Relaxed point defects in BiGaO3 (Pcca)

Each is one defect in a periodic cell, named by the atoms that it adds and removes. Nearby atoms may have rearranged, and its site needn't be the most stable one. Unless it was free, the lattice is the bulk crystal's, which may come from another functional.

O in place of one Ga atom (Bi16Ga15O49, charge +3, atomic moments summing to 1.8 μB), loosely relaxed in r2SCAN:
80
Lattice="10.8632 0 0 5.4316 0 -9.9682 5.4316 10.2833 0" pbc="T T T"
O 13.844 1.425 -9.787
O 10.58 3.91 -9.637
O 14.14 6.407 -9.611
O 8.652 6.371 -9.51
O 8.57 1.418 -9.401
O 15.761 3.971 -9.352
O 10.261 9.153 -9.299
O 15.653 9.241 -9.246
Bi 12.328 5.189 -8.97
Bi 12.189 0.016 -8.927
Bi 17.721 5.153 -8.822
Bi 6.682 0.05 -8.743
Ga 14.823 2.526 -8.651
Ga 9.691 2.671 -8.605
Ga 14.923 7.693 -8.551
Ga 9.482 7.673 -8.521
O 4.921 1.353 -7.554
O 10.883 1.73 -7.51
O 13.512 3.352 -7.548
O 8.81 3.97 -7.471
O 13.448 8.269 -7.521
O 16.255 6.952 -7.435
O 19.041 8.444 -7.396
O 10.641 6.742 -7.275
Ga 12.203 2.559 -6.486
Ga 12.164 7.602 -6.357
Ga 17.652 7.669 -6.396
O 6.819 2.607 -6.096
Bi 14.932 5.126 -6.105
Bi 14.94 10.176 -6.143
Bi 9.43 10.278 -6.078
Bi 9.579 5.168 -5.984
O 13.051 1.189 -5.551
O 11.36 4.005 -5.61
O 7.66 6.149 -5.632
O 11.39 9.145 -5.621
O 16.759 9.107 -5.582
O 13.125 6.231 -5.524
O 7.514 1.691 -5.375
O 6.05 3.468 -5.336
O 10.289 1.161 -4.563
O 15.88 6.267 -4.488
O 10.442 6.407 -4.505
O 8.52 8.981 -4.504
O 14.035 9.036 -4.503
O 14.148 3.899 -4.432
O 4.817 1.005 -4.33
O 8.809 4.061 -4.317
Bi 12.155 0.009 -3.887
Bi 12.303 5.042 -3.829
Bi 12.091 10.118 -3.767
Bi 6.897 5.126 -3.725
Ga 9.477 7.713 -3.56
Ga 14.963 7.669 -3.628
Ga 4.156 2.533 -3.49
Ga 9.534 2.513 -3.544
O 13.58 6.899 -2.593
O 10.943 8.422 -2.617
O 16.345 8.446 -2.626
O 8.175 1.739 -2.528
O 10.98 3.167 -2.543
O 5.567 3.294 -2.523
O 8.108 6.913 -2.549
O 2.791 1.821 -2.387
Ga 12.299 7.66 -1.452
Ga 6.787 7.768 -1.44
Ga 6.907 2.519 -1.337
Ga 12.275 2.536 -1.316
Bi 9.502 0.044 -1.118
Bi 4.132 5.141 -1.138
Bi 9.656 5.125 -1.115
Bi 3.944 0.12 -1.007
O 7.688 4.092 -0.706
O 13.01 9.175 -0.694
O 7.479 9.227 -0.559
O 5.846 1.244 -0.492
O 13.079 4.006 -0.523
O 5.909 6.442 -0.515
O 11.422 6.412 -0.436
O 11.276 1.316 -0.334

O in place of one Ga atom (Bi16Ga15O49, charge -1), loosely relaxed in r2SCAN:
80
Lattice="10.8632 0 0 5.4316 0 -9.9682 5.4316 10.2833 0" pbc="T T T"
O 13.854 1.369 -9.698
O 10.581 3.82 -9.696
O 8.593 1.27 -9.455
O 8.781 6.245 -9.451
O 14.124 6.354 -9.458
O 15.817 3.924 -9.418
O 15.717 9.123 -9.372
O 10.198 9.233 -9.366
Bi 12.248 5.209 -8.916
Bi 17.619 10.225 -8.89
Bi 6.633 0.128 -8.772
Bi 17.805 5.044 -8.802
Ga 9.622 2.6 -8.661
Ga 14.829 2.561 -8.637
Ga 9.493 7.714 -8.577
Ga 14.914 7.713 -8.487
O 8.515 3.688 -7.693
O 5.043 1.501 -7.609
O 10.893 1.745 -7.554
O 13.508 3.401 -7.566
O 18.897 8.293 -7.554
O 10.887 7.08 -7.509
O 16.172 6.939 -7.353
O 13.603 8.452 -7.392
Ga 12.216 2.56 -6.502
Ga 12.218 7.704 -6.357
Ga 17.61 7.665 -6.368
Bi 9.469 5.139 -6.166
Bi 9.516 10.267 -6.185
Bi 14.992 5.115 -6.064
Bi 14.869 10.274 -6.057
O 6.921 2.656 -5.841
O 13.069 1.175 -5.629
O 11.348 3.907 -5.586
O 7.451 6.134 -5.577
O 13.136 6.218 -5.639
O 16.717 9.142 -5.611
O 11.543 9.26 -5.576
O 7.681 1.711 -5.024
O 5.993 3.433 -5.046
O 10.548 6.525 -4.602
O 8.482 8.865 -4.6
O 10.327 1.173 -4.452
O 14.115 3.888 -4.452
O 15.777 6.254 -4.396
O 14.075 9.107 -4.405
O 4.745 0.951 -4.319
O 8.834 4.178 -4.275
Bi 17.682 10.272 -3.953
Bi 12.184 5.078 -3.947
Bi 12.114 10.271 -3.75
Bi 6.873 5.102 -3.738
Ga 4.148 2.534 -3.552
Ga 9.435 2.561 -3.591
Ga 9.53 7.709 -3.611
Ga 14.963 7.706 -3.568
O 10.9 3.257 -2.552
O 10.899 8.48 -2.56
O 16.385 8.455 -2.611
O 2.747 1.827 -2.464
O 8.223 6.955 -2.484
O 13.596 6.955 -2.536
O 8.187 1.851 -2.383
O 5.466 3.245 -2.429
Ga 6.833 7.744 -1.467
Ga 12.241 7.682 -1.472
Ga 12.232 2.566 -1.436
Bi 9.45 0.084 -1.167
Ga 6.816 2.558 -1.248
Bi 4.129 5.101 -1.191
Bi 3.939 0.014 -1.064
Bi 9.634 5.155 -1.085
O 13.084 3.963 -0.566
O 7.699 4.051 -0.576
O 5.955 6.369 -0.611
O 13.033 9.119 -0.629
O 5.857 1.139 -0.518
O 11.318 1.256 -0.494
O 11.452 6.366 -0.48
O 7.522 9.129 -0.486

O in place of one Ga atom (Bi16Ga15O49, charge -3), relaxed in r2SCAN:
80
Lattice="10.8632 0 0 5.4316 0 -9.9682 5.4316 10.2833 0" pbc="T T T"
O 13.782 1.491 -9.903
O 10.494 3.963 -9.531
O 10.215 9.244 -9.502
O 8.609 1.345 -9.424
O 15.771 4.019 -9.422
O 8.72 6.321 -9.392
O 14.102 6.452 -9.41
O 15.738 9.238 -9.355
Bi 12.199 0.066 -8.875
Bi 6.619 0.252 -8.796
Ga 14.676 2.685 -8.776
Bi 12.21 5.274 -8.83
Bi 17.707 5.069 -8.737
Ga 9.597 2.654 -8.557
Ga 9.486 7.813 -8.584
Ga 14.939 7.814 -8.476
O 15.663 1.468 -7.877
O 13.449 3.444 -7.567
O 8.392 3.652 -7.583
O 10.93 1.86 -7.507
O 10.917 7.25 -7.54
O 18.95 8.465 -7.547
O 16.256 7.075 -7.409
O 13.606 8.549 -7.359
O 6.642 1.015 -6.433
Ga 12.283 2.582 -6.373
Ga 17.712 7.707 -6.394
Ga 12.262 7.742 -6.346
Bi 9.424 5.083 -6.16
Bi 4.395 0.094 -6.1
Bi 14.928 10.208 -6.057
Bi 15.003 5.02 -6.03
O 13.141 1.089 -5.691
O 7.441 6.089 -5.703
O 12.998 6.181 -5.676
O 7.621 1.002 -5.359
O 11.273 3.811 -5.424
O 16.809 9.021 -5.433
O 11.389 8.83 -5.137
O 5.593 3.676 -5.024
O 13.915 3.729 -4.645
O 8.629 3.87 -4.579
O 8.574 8.851 -4.584
O 10.359 1.104 -4.394
O 14.139 8.988 -4.432
O 10.276 6.182 -4.266
O 15.683 6.174 -4.275
O 4.875 0.957 -4.132
Bi 17.82 10.229 -3.968
Bi 12.192 5.086 -3.918
Bi 6.784 4.945 -3.823
Ga 9.599 2.609 -3.653
Ga 4.363 2.705 -3.677
Bi 12.239 10.132 -3.639
Ga 9.588 7.726 -3.549
Ga 15.044 7.703 -3.492
O 10.962 3.383 -2.595
O 8.228 1.956 -2.548
O 16.432 8.514 -2.539
O 2.939 2.049 -2.439
O 5.614 3.366 -2.381
O 13.684 7.059 -2.366
O 10.895 8.464 -2.416
O 8.288 7.054 -2.337
Ga 12.308 2.643 -1.501
Ga 12.264 7.72 -1.357
Ga 6.867 7.79 -1.384
Ga 6.974 2.555 -1.259
Bi 9.493 0.084 -1.239
Bi 3.957 0.13 -1.08
Bi 4.091 5.155 -1.107
Bi 9.555 5.314 -1.088
O 11.35 1.292 -0.672
O 5.942 6.409 -0.565
O 13.031 9.195 -0.573
O 5.848 1.246 -0.521
O 13.043 4.024 -0.503
O 7.711 4.085 -0.456
O 11.414 6.407 -0.418
O 7.59 9.181 -0.446

O in place of one Ga atom (Bi16Ga15O49, charge +2, atomic moments summing to 0.9 μB), loosely relaxed in r2SCAN:
80
Lattice="10.8632 0 0 5.4316 0 -9.9682 5.4316 10.2833 0" pbc="T T T"
O 13.866 1.463 -9.773
O 14.104 6.511 -9.699
O 10.565 4.018 -9.591
O 8.644 6.411 -9.614
O 8.552 1.479 -9.422
O 15.731 4.074 -9.348
O 10.205 9.215 -9.218
O 15.656 9.28 -9.123
Bi 12.333 5.24 -8.965
Bi 12.203 0.015 -8.861
Bi 17.728 5.177 -8.868
Bi 6.611 0.163 -8.715
Ga 9.796 2.634 -8.661
Ga 14.865 2.578 -8.649
Ga 9.461 7.666 -8.536
Ga 14.917 7.691 -8.533
O 5.049 1.5 -7.601
O 13.494 3.35 -7.567
O 18.871 8.279 -7.552
O 10.898 1.701 -7.484
O 8.825 3.905 -7.496
O 13.427 8.233 -7.53
O 16.172 6.855 -7.399
O 10.618 6.723 -7.286
Ga 12.214 2.55 -6.468
Ga 12.175 7.565 -6.36
Ga 17.606 7.602 -6.404
Bi 4.002 0.006 -6.16
Bi 14.937 5.08 -6.101
Bi 14.919 10.16 -6.14
O 6.838 2.666 -6.049
Bi 9.555 5.131 -6.012
O 11.353 3.975 -5.583
O 7.626 6.098 -5.622
O 11.411 9.065 -5.585
O 16.747 9.082 -5.615
O 13.057 1.211 -5.527
O 13.116 6.184 -5.534
O 7.472 1.73 -5.349
O 6.011 3.469 -5.274
O 10.262 1.128 -4.571
O 15.872 6.234 -4.482
O 10.403 6.349 -4.507
O 8.461 8.907 -4.522
O 14.054 8.997 -4.497
O 14.155 3.859 -4.378
O 4.804 0.943 -4.342
O 8.791 4.02 -4.322
Bi 17.618 10.242 -3.906
Bi 12.295 4.995 -3.821
Bi 12.058 10.031 -3.773
Bi 6.881 5.061 -3.709
Ga 9.568 2.504 -3.559
Ga 9.451 7.69 -3.596
Ga 15.002 7.66 -3.621
Ga 4.211 2.484 -3.492
O 10.96 8.357 -2.66
O 11.073 3.147 -2.637
O 16.402 8.411 -2.644
O 5.632 3.211 -2.51
O 8.15 6.868 -2.512
O 13.637 6.909 -2.54
O 8.266 1.75 -2.45
O 2.868 1.776 -2.339
Ga 12.323 2.537 -1.354
Ga 12.332 7.674 -1.435
Ga 6.847 7.775 -1.43
Ga 6.96 2.5 -1.284
Bi 4.153 5.188 -1.172
Bi 9.482 0.082 -1.127
Bi 9.631 5.2 -1.136
Bi 3.948 0.128 -0.957
O 12.928 9.274 -0.752
O 7.679 4.143 -0.72
O 13.036 4.095 -0.646
O 7.473 9.294 -0.604
O 5.894 6.516 -0.472
O 11.271 1.366 -0.377
O 11.387 6.503 -0.39
O 5.811 1.381 -0.313

O in place of one Ga atom (Bi16Ga15O49, charge +4, atomic moments summing to 0.9 μB), loosely relaxed in r2SCAN:
80
Lattice="10.8632 0 0 5.4316 0 -9.9682 5.4316 10.2833 0" pbc="T T T"
O 13.874 1.343 -9.719
O 10.57 3.882 -9.657
O 14.167 6.349 -9.552
O 8.607 1.379 -9.395
O 8.651 6.38 -9.434
O 15.657 9.207 -9.353
O 15.777 3.893 -9.329
O 10.321 9.12 -9.326
Bi 12.162 0.007 -8.954
Bi 12.321 5.163 -8.976
Bi 6.734 0.011 -8.754
Bi 17.708 5.145 -8.792
Ga 14.802 2.484 -8.608
Ga 9.676 2.673 -8.598
Ga 14.931 7.707 -8.573
Ga 9.512 7.7 -8.508
O 4.793 1.189 -7.456
O 10.892 1.738 -7.512
O 13.521 3.361 -7.536
O 8.799 3.977 -7.475
O 16.334 7.05 -7.466
O 13.443 8.283 -7.536
O 10.635 6.735 -7.259
O 19.194 8.607 -7.272
Ga 12.215 2.558 -6.486
Ga 12.149 7.615 -6.381
Ga 17.701 7.739 -6.386
Bi 14.968 10.206 -6.151
O 6.786 2.595 -6.123
Bi 14.909 5.175 -6.13
Bi 9.593 5.155 -5.997
Bi 9.4 10.245 -6.004
O 11.303 9.164 -5.657
O 13.072 1.135 -5.583
O 11.365 3.991 -5.595
O 7.697 6.206 -5.649
O 16.77 9.13 -5.55
O 13.108 6.266 -5.518
O 7.483 1.691 -5.4
O 6.037 3.463 -5.375
O 10.301 1.182 -4.552
O 14.13 3.906 -4.5
O 15.866 6.297 -4.511
O 10.445 6.387 -4.493
O 8.55 9.007 -4.485
O 14.016 9.064 -4.521
O 4.803 1.021 -4.347
O 8.779 4.054 -4.343
Bi 12.116 0.017 -3.841
Bi 12.313 5.062 -3.831
Bi 6.894 5.173 -3.755
Bi 12.109 10.151 -3.765
Ga 14.953 7.693 -3.635
Ga 9.507 2.527 -3.534
Ga 4.117 2.563 -3.522
Ga 9.507 7.702 -3.548
O 5.523 3.332 -2.561
O 8.107 6.929 -2.57
O 13.583 6.909 -2.599
O 10.969 8.451 -2.629
O 16.359 8.465 -2.647
O 8.138 1.734 -2.534
O 10.933 3.18 -2.503
O 2.751 1.862 -2.418
Ga 6.838 2.549 -1.398
Ga 12.293 7.66 -1.446
Ga 6.784 7.763 -1.444
Ga 12.251 2.553 -1.299
Bi 9.515 0.035 -1.098
Bi 3.943 0.123 -1.052
Bi 9.656 5.073 -1.085
Bi 4.106 5.153 -1.108
O 7.689 4.036 -0.678
O 5.872 1.207 -0.561
O 13.05 9.128 -0.65
O 13.085 3.986 -0.471
O 5.923 6.413 -0.547
O 11.441 6.363 -0.467
O 7.506 9.196 -0.546
O 11.298 1.294 -0.318

O in place of one Ga atom (Bi16Ga15O49, charge -2, atomic moments summing to 0.9 μB), loosely relaxed in r2SCAN:
80
Lattice="10.8632 0 0 5.4316 0 -9.9682 5.4316 10.2833 0" pbc="T T T"
O 13.798 1.486 -9.876
O 10.473 3.954 -9.519
O 10.203 9.268 -9.491
O 8.585 1.343 -9.435
O 15.76 4.009 -9.411
O 8.704 6.338 -9.397
O 14.096 6.444 -9.411
O 15.738 9.235 -9.379
Bi 12.188 0.072 -8.899
Bi 6.594 0.212 -8.829
Bi 12.205 5.26 -8.828
Ga 14.704 2.659 -8.731
Bi 17.697 5.069 -8.738
Ga 9.508 7.803 -8.587
Ga 9.564 2.651 -8.545
Ga 14.958 7.801 -8.5
O 15.714 1.496 -7.788
O 13.436 3.417 -7.561
O 8.365 3.646 -7.567
O 10.956 7.242 -7.573
O 10.903 1.839 -7.497
O 19.006 8.482 -7.5
O 16.288 7.09 -7.43
O 13.658 8.549 -7.357
O 6.842 1.172 -6.379
Ga 12.265 2.573 -6.37
Ga 12.294 7.737 -6.376
Ga 17.727 7.693 -6.402
Bi 9.425 5.066 -6.156
Bi 4.219 0.016 -6.115
Bi 14.992 5.016 -6.036
Bi 15.048 10.162 -6.048
O 13.094 1.06 -5.669
O 7.459 6.093 -5.69
O 12.996 6.183 -5.665
O 7.689 1.133 -5.35
O 11.26 3.79 -5.402
O 16.829 9.005 -5.413
O 11.429 8.934 -5.267
O 5.597 3.672 -5.049
O 13.909 3.722 -4.652
O 8.625 3.859 -4.567
O 8.577 8.864 -4.557
O 10.396 1.093 -4.368
O 14.128 9.034 -4.427
O 10.278 6.192 -4.279
O 15.676 6.186 -4.297
O 4.86 0.955 -4.207
Bi 12.192 5.083 -3.914
Bi 17.796 10.228 -3.889
Bi 6.764 4.942 -3.829
Ga 4.351 2.691 -3.704
Ga 9.622 2.613 -3.644
Bi 12.161 10.105 -3.633
Ga 9.55 7.692 -3.529
Ga 15.027 7.708 -3.508
O 10.969 3.37 -2.572
O 16.429 8.515 -2.557
O 8.246 1.941 -2.539
O 10.931 8.454 -2.487
O 2.922 2.014 -2.449
O 5.601 3.342 -2.408
O 13.681 7.055 -2.379
O 8.28 7.062 -2.307
Ga 12.315 2.637 -1.48
Ga 12.27 7.709 -1.36
Ga 6.843 7.786 -1.376
Ga 6.968 2.564 -1.28
Bi 9.465 0.104 -1.25
Bi 3.949 0.144 -1.077
Bi 4.088 5.154 -1.1
Bi 9.547 5.29 -1.08
O 11.35 1.287 -0.635
O 13.02 9.209 -0.604
O 5.852 1.248 -0.537
O 13.044 4.024 -0.499
O 7.682 4.097 -0.487
O 5.92 6.421 -0.544
O 11.403 6.414 -0.423
O 7.55 9.202 -0.447

O in place of one Bi atom (Bi15Ga16O49, charge -1), loosely relaxed in r2SCAN:
80
Lattice="10.8632 0 0 5.4316 0 -9.9682 5.4316 10.2833 0" pbc="T T T"
O 8.649 1.722 -9.944
O 10.359 8.58 -9.934
O 6.786 0.014 -9.677
O 10.34 4.035 -9.398
O 15.739 3.955 -9.419
O 8.64 6.274 -9.427
O 14.107 6.351 -9.41
O 14.229 1.024 -9.32
O 15.651 9.276 -9.295
Bi 12.225 0.008 -8.797
Bi 12.226 5.134 -8.834
Bi 17.623 5.145 -8.844
Ga 9.454 2.635 -8.579
Ga 9.534 7.658 -8.587
Ga 14.868 2.583 -8.527
Ga 14.985 7.72 -8.52
O 19.05 8.446 -7.553
O 10.784 1.842 -7.536
O 8.095 3.304 -7.473
O 13.442 3.314 -7.538
O 10.871 6.99 -7.457
O 16.389 6.964 -7.521
O 5.255 1.965 -7.306
O 13.723 8.33 -7.308
Ga 12.137 2.536 -6.423
Ga 6.739 2.57 -6.396
Ga 12.25 7.71 -6.394
Ga 17.713 7.739 -6.429
Bi 4.178 0.011 -6.19
Bi 14.829 10.27 -6.191
Bi 14.925 5.146 -6.063
Bi 9.501 5.148 -5.993
O 13.078 1.155 -5.649
O 16.793 9.128 -5.645
O 7.593 1.205 -5.491
O 11.365 3.916 -5.455
O 7.635 6.364 -5.466
O 11.413 9.079 -5.48
O 5.967 3.982 -5.423
O 13.023 6.296 -5.43
O 10.361 1.217 -4.59
O 8.652 9.069 -4.573
O 4.936 1.163 -4.493
O 14.082 9.124 -4.471
O 14.11 3.956 -4.44
O 15.755 6.324 -4.449
O 8.708 3.959 -4.342
O 10.285 6.314 -4.33
Bi 12.22 0.001 -3.983
Bi 6.789 -0.001 -3.855
Bi 12.198 5.078 -3.8
Bi 6.798 5.188 -3.808
Ga 4.155 2.576 -3.617
Ga 14.876 7.712 -3.606
Ga 9.601 2.523 -3.513
Ga 9.427 7.769 -3.499
O 2.792 1.775 -2.629
O 16.262 8.493 -2.63
O 8.188 1.825 -2.488
O 5.491 3.292 -2.504
O 13.562 6.988 -2.472
O 10.866 8.464 -2.508
O 10.984 3.056 -2.369
O 8.082 7.234 -2.305
Ga 6.851 2.572 -1.433
Ga 12.182 7.712 -1.428
Ga 12.524 2.444 -1.295
Ga 6.504 7.847 -1.267
Bi 4.118 0.139 -1.088
Bi 4.071 5.153 -1.107
Bi 9.484 5.174 -1.067
Bi 14.894 10.151 -1.104
O 12.947 4.13 -0.673
O 6.051 6.168 -0.654
O 11.537 0.922 -0.59
O 6.028 1.201 -0.507
O 12.979 9.102 -0.509
O 7.494 9.348 -0.53
O 7.7 3.873 -0.433
O 11.292 6.435 -0.432

O in place of one Bi atom (Bi15Ga16O49, charge -3), loosely relaxed in r2SCAN:
80
Lattice="10.8632 0 0 5.4316 0 -9.9682 5.4316 10.2833 0" pbc="T T T"
O 8.547 1.713 -9.914
O 13.996 6.697 -9.758
O 16.674 2.155 -9.725
O 8.638 6.365 -9.452
O 10.522 8.625 -9.524
O 6.021 0.755 -9.278
O 14.16 1.154 -9.337
O 10.35 4.104 -9.322
O 15.545 9.342 -9.293
O 15.497 4.409 -9.188
Bi 12.241 0.034 -8.956
Bi 12.309 5.18 -8.951
Bi 17.592 5.24 -8.833
Ga 9.483 2.602 -8.613
Ga 14.985 2.673 -8.628
Ga 14.956 7.754 -8.563
Ga 9.565 7.592 -8.433
O 13.366 3.34 -7.678
O 16.394 6.996 -7.584
O 10.758 1.777 -7.536
O 8.124 3.22 -7.447
O 10.879 6.785 -7.365
O 19.102 8.431 -7.434
O 13.676 8.245 -7.3
O 15.861 2.256 -7.045
Ga 12.186 2.474 -6.528
Ga 6.731 2.498 -6.434
Ga 17.722 7.7 -6.411
Ga 12.251 7.582 -6.318
Bi 4.135 0.016 -6.15
Bi 14.798 10.173 -6.208
Bi 15.005 4.924 -6.091
Bi 9.51 4.986 -6.054
O 13.038 1.048 -5.721
O 7.458 1 -5.625
O 7.631 6.247 -5.554
O 16.73 8.988 -5.56
O 11.362 3.755 -5.457
O 13.069 6.106 -5.504
O 6.053 3.888 -5.362
O 11.3 8.842 -5.336
O 8.62 8.998 -4.586
O 10.246 1.052 -4.52
O 14.1 3.755 -4.536
O 14.033 8.944 -4.539
O 10.385 6.177 -4.427
O 15.746 6.164 -4.442
O 4.874 1.008 -4.332
O 8.732 3.875 -4.34
Bi 12.234 4.933 -3.865
Bi 17.583 10.173 -3.928
Bi 6.841 5.127 -3.806
Bi 12.247 10.171 -3.804
Ga 9.652 7.734 -3.708
Ga 14.972 7.644 -3.632
Ga 9.596 2.443 -3.477
Ga 4.154 2.499 -3.537
O 16.408 8.349 -2.707
O 8.319 6.964 -2.553
O 10.981 8.39 -2.559
O 8.155 1.745 -2.532
O 2.727 1.82 -2.528
O 5.496 3.289 -2.514
O 13.675 6.927 -2.452
O 11.009 3.031 -2.42
Ga 6.893 2.556 -1.461
Ga 6.915 7.736 -1.482
Ga 12.339 7.753 -1.425
Ga 12.479 2.548 -1.174
Bi 9.558 5.341 -1.171
O 7.418 9.462 -1.208
Bi 3.904 0.108 -1.133
Bi 4.076 5.227 -1.114
O 7.72 4.02 -0.668
O 12.903 4.28 -0.714
O 6.047 6.277 -0.74
Bi 15.455 10.236 -0.707
O 13.12 9.208 -0.635
O 5.981 1.348 -0.441
O 11.343 6.577 -0.395

Ga in place of one O atom (Bi16Ga17O47, charge +1), loosely relaxed in r2SCAN:
80
Lattice="10.8632 0 0 5.4316 0 -9.9682 5.4316 10.2833 0" pbc="T T T"
O 10.552 3.643 -9.784
O 15.835 8.947 -9.587
O 15.74 3.794 -9.519
O 10.416 9.023 -9.515
O 8.766 1.044 -9.42
O 14.09 6.199 -9.413
O 14.145 1.095 -9.282
O 8.753 6.114 -9.314
Bi 12.155 5.07 -8.954
Bi 12.277 10.217 -8.874
Bi 17.668 10.228 -8.863
Bi 17.625 4.966 -8.849
Ga 9.681 2.461 -8.671
Ga 14.844 7.702 -8.653
Ga 9.344 7.759 -8.693
Ga 14.734 2.637 -8.39
O 13.15 3.38 -7.669
O 8.606 3.517 -7.618
O 13.455 8.46 -7.623
O 18.905 8.488 -7.503
O 10.788 1.681 -7.367
O 16.119 7.088 -7.404
O 10.61 7.258 -7.333
Ga 5.419 2.526 -6.474
Ga 17.577 7.693 -6.43
Ga 12.144 7.824 -6.442
Ga 12.119 2.539 -6.338
Ga 7.688 2.716 -6.219
Bi 9.603 5.358 -6.213
Bi 9.442 10.117 -6.208
Bi 14.751 5.432 -6.114
Bi 15.138 10.145 -6.002
O 11.529 9.38 -5.661
O 13.093 1.146 -5.566
O 5.655 4.244 -5.605
O 7.613 6.319 -5.618
O 11.289 3.946 -5.46
O 12.867 6.501 -5.393
O 16.944 9.03 -5.343
O 8.174 1.23 -5.192
O 4.92 1.496 -4.854
O 8.504 3.801 -4.779
O 13.978 4.042 -4.552
O 10.573 1.158 -4.423
O 15.717 6.452 -4.418
O 8.883 9.166 -4.42
O 10.217 6.244 -4.318
O 14.072 9.129 -4.288
Bi 6.723 5.218 -3.959
Bi 6.852 0.089 -3.888
Bi 12.365 0.033 -3.781
Bi 12.129 5.113 -3.83
Ga 9.422 2.475 -3.712
Ga 4.006 2.673 -3.695
Ga 9.527 7.71 -3.468
Ga 14.902 7.754 -3.398
O 2.672 1.931 -2.622
O 5.413 3.318 -2.639
O 10.737 3.288 -2.551
O 8.044 7.09 -2.553
O 8.091 1.895 -2.515
O 10.944 8.419 -2.446
O 16.241 8.59 -2.395
O 13.615 6.923 -2.348
Ga 12.134 2.556 -1.507
Ga 6.679 2.604 -1.443
Ga 6.721 7.734 -1.409
Ga 12.226 7.647 -1.31
Bi 4.02 5.064 -1.167
Bi 9.552 10.192 -1.152
Bi 9.521 0.02 -1.085
Bi 9.496 5.039 -1.126
O 5.912 6.213 -0.758
O 6.036 1.02 -0.683
O 11.476 1.04 -0.691
O 13.031 3.796 -0.473
O 7.658 3.889 -0.523
O 11.412 6.196 -0.503
O 7.697 8.97 -0.42
O 13.214 8.848 -0.29

Ga in place of one O atom (Bi16Ga17O47, charge +3), loosely relaxed in r2SCAN:
80
Lattice="10.8632 0 0 5.4316 0 -9.9682 5.4316 10.2833 0" pbc="T T T"
O 10.481 3.734 -9.688
O 15.847 3.749 -9.579
O 10.433 8.953 -9.573
O 15.828 8.974 -9.602
O 8.707 1.046 -9.38
O 14.154 1.032 -9.281
O 8.755 6.116 -9.266
O 14.157 6.172 -9.241
Bi 12.108 5.117 -8.892
Bi 12.191 10.272 -8.884
Ga 14.446 2.787 -8.812
Bi 17.654 4.996 -8.799
Bi 17.589 10.236 -8.841
Ga 9.249 7.814 -8.7
Ga 14.677 7.864 -8.687
Ga 9.481 2.566 -8.646
O 13.216 3.498 -7.593
O 10.73 1.829 -7.452
O 8.255 3.473 -7.549
O 13.374 8.62 -7.541
O 18.858 8.541 -7.445
O 10.55 7.271 -7.311
O 15.988 7.309 -7.317
Ga 12.105 2.538 -6.411
Ga 12.11 7.821 -6.423
Bi 14.914 5.553 -6.29
Ga 17.546 7.768 -6.346
Ga 15.507 2.644 -6.155
Bi 9.625 5.419 -6.163
Bi 9.424 10.031 -6.165
Bi 15.011 10.221 -6.071
Ga 7.622 2.909 -5.918
O 7.65 1.117 -5.655
O 12.993 1.064 -5.686
O 12.977 6.336 -5.709
O 6.064 3.866 -5.57
O 7.58 6.308 -5.634
O 11.316 3.904 -5.443
O 11.311 9.049 -5.318
O 16.764 9.01 -5.247
O 14.28 3.722 -4.839
O 4.866 1.352 -4.609
O 8.63 3.828 -4.62
O 10.356 1.186 -4.407
O 15.716 6.338 -4.424
O 8.678 9.055 -4.444
O 14.039 9.097 -4.442
O 10.394 6.249 -4.294
Bi 12.313 5.043 -3.962
Bi 6.811 0.059 -3.885
Bi 6.755 5.245 -3.88
Bi 12.26 0.067 -3.828
Ga 4.095 2.644 -3.463
Ga 9.591 2.623 -3.522
Ga 9.619 7.757 -3.494
Ga 14.988 7.81 -3.505
O 2.703 2.032 -2.469
O 5.525 3.407 -2.535
O 10.927 3.485 -2.516
O 8.194 7.06 -2.481
O 16.35 8.579 -2.458
O 8.218 1.974 -2.448
O 13.68 7.051 -2.405
O 10.963 8.532 -2.431
Ga 6.773 2.591 -1.391
Ga 12.151 2.612 -1.364
Ga 6.782 7.725 -1.408
Ga 12.255 7.684 -1.361
Bi 4.018 5.106 -1.128
Bi 9.553 5.164 -1.086
Bi 9.51 10.237 -1.136
Bi 14.912 10.222 -1.104
O 11.437 1.007 -0.776
O 6.018 6.13 -0.83
O 6.042 1.008 -0.721
O 11.486 6.15 -0.632
O 2.268 3.752 -0.284
O 7.736 8.882 -0.275
O 7.765 3.721 -0.249
O 13.21 8.788 -0.181
